Relaxed crystal structures

TiRh3 (Pm-3m), relaxed in PBE:
{"group": "Pm-3m", "cell": {"a": 3.848}, "sites": [["Ti", "1a", 0, 0, 0], ["Rh", "3c", 0, 0.5, 0.5]]}

Ti2Rh (I4/mmm), relaxed in PBE:
{"group": "I4/mmm", "cell": {"a": 3.068, "c": 9.836}, "sites": [["Rh", "2a", 0, 0, 0], ["Ti", "4e", 0, 0, 0.3381]]}

TiRh (P4/mmm), relaxed in PBE:
{"group": "P4/mmm", "cell": {"a": 2.966, "c": 3.408}, "sites": [["Ti", "1a", 0, 0, 0], ["Rh", "1d", 0.5, 0.5, 0.5]]}

Ti3Rh5 (Pbam), relaxed in PBE:
{"group": "Pbam", "cell": {"a": 5.412, "b": 10.516, "c": 4.115}, "sites": [["Rh", "2a", 0, 0, 0], ["Ti", "2c", 0, 0.5, 0], ["Rh", "4g", 0.399, 0.2365, 0], ["Ti", "4h", 0.1615, 0.1438, 0.5], ["Rh", "4h", 0.1872, 0.3928, 0.5]]}

TiRh7 (Fm-3m), relaxed in PBE:
{"group": "Fm-3m", "cell": {"a": 7.677}, "sites": [["Ti", "4a", 0, 0, 0], ["Rh", "4b", 0.5, 0.5, 0.5], ["Rh", "24d", 0, 0.25, 0.25]]}

Ti4Rh (I4/mmm), relaxed in PBE:
{"group": "I4/mmm", "cell": {"a": 3.058, "c": 17.386}, "sites": [["Rh", "2a", 0, 0, 0], ["Ti", "4e", 0, 0, 0.4083], ["Ti", "4e", 0, 0, 0.1947]]}

Ti3Rh (P4/mmm), relaxed in PBE:
{"group": "P4/mmm", "cell": {"a": 3.082, "c": 6.715}, "sites": [["Rh", "1a", 0, 0, 0], ["Ti", "2h", 0.5, 0.5, 0.2347], ["Ti", "1b", 0, 0, 0.5]]}

Ti4Rh (I4/m), relaxed in PBE:
{"group": "I4/m", "cell": {"a": 7.205, "c": 3.109}, "sites": [["Rh", "2a", 0, 0, 0], ["Ti", "8h", 0.2119, 0.4086, 0]]}

Ti5Rh (C2/m), relaxed in PBE:
{"group": "C2/m", "cell": {"a": 9.566, "b": 4.499, "c": 5.51, "beta": 124.34}, "sites": [["Rh", "2a", 0, 0, 0], ["Ti", "2c", 0, 0, 0.5], ["Ti", "4i", 0.3091, 0, 0.1652], ["Ti", "4i", 0.3408, 0, 0.6817]]}

Ti8Rh (R-3), relaxed in PBE:
{"group": "R-3", "cell": {"a": 7.887, "c": 8.359}, "sites": [["Rh", "3a", 0, 0, 0], ["Ti", "6c", 0, 0, 0.3244], ["Ti", "18f", 0.3135, -0.0072, 0.1013]]}

Ti7Rh (C2/m), relaxed in PBE:
{"group": "C2/m", "cell": {"a": 5.498, "b": 9.148, "c": 5.346, "beta": 99.58}, "sites": [["Rh", "2a", 0, 0, 0], ["Ti", "2b", 0, 0.5, 0], ["Ti", "4i", 0.2466, 0, 0.4701], ["Ti", "8j", 0.1117, 0.2341, 0.7553]]}
